Relaxed crystal structures

Sb3SeBr7 (P3m1), relaxed in optB86b-vdW:
{"group": "P3m1", "cell": {"a": 8.044, "c": 6.352}, "sites": [["Sb", "3d", 0.1623, 0.8377, 0], ["Se", "1a", 0, 0, 0.2525], ["Br", "1b", "1/3", "2/3", 0.7097], ["Br", "3d", 0.503, 0.497, 0.2501], ["Br", "3d", 0.834, 0.166, 0.7359]]}

CuSbSe2 (Pnma), relaxed in optB86b-vdW:
{"group": "Pnma", "cell": {"a": 6.75, "b": 4.149, "c": 13.277}, "sites": [["Sb", "4c", 0.2502, 0.25, 0.0273], ["Cu", "4c", 1.0646, 0.75, 0.1839], ["Se", "4c", 0.8908, 0.25, 0.122], ["Se", "4c", 0.4179, 0.75, 0.1471]]}

InSbSe (P3m1), relaxed in optB86b-vdW:
{"group": "P3m1", "cell": {"a": 4.123, "c": 12.674}, "sites": [["In", "1b", "1/3", "2/3", 0.1067], ["In", "1b", "1/3", "2/3", 0.8848], ["Se", "1a", 0, 0, 0.2056], ["Se", "1a", 0, 0, 0.7859], ["Sb", "1c", "2/3", "1/3", 0.426], ["Sb", "1b", "1/3", "2/3", 0.5535]]}

Ga4Sb3Se4 (P312), relaxed in optB86b-vdW:
{"group": "P312", "cell": {"a": 7.452, "c": 13.494}, "sites": [["Ga", "2i", "2/3", "1/3", 0.0906], ["Ga", "6l", 0.1642, 0.3297, 0.0909], ["Se", "2g", 0, 0, 0.1844], ["Se", "6l", 0.5013, -0.0007, 0.1797], ["Sb", "6l", 0.3328, 0.0001, 0.442]]}

Ca4Sb2Se3Cl2 (R-3m), relaxed in optB86b-vdW:
{"group": "R-3m", "cell": {"a": 4.143, "c": 62.985}, "sites": [["Se", "3a", 0, 0, 0], ["Ca", "6c", 0, 0, 0.0818], ["Sb", "6c", 0, 0, 0.1795], ["Se", "6c", 0, 0, 0.279], ["Ca", "6c", 0, 0, 0.3605], ["Cl", "6c", 0, 0, 0.4366]]}
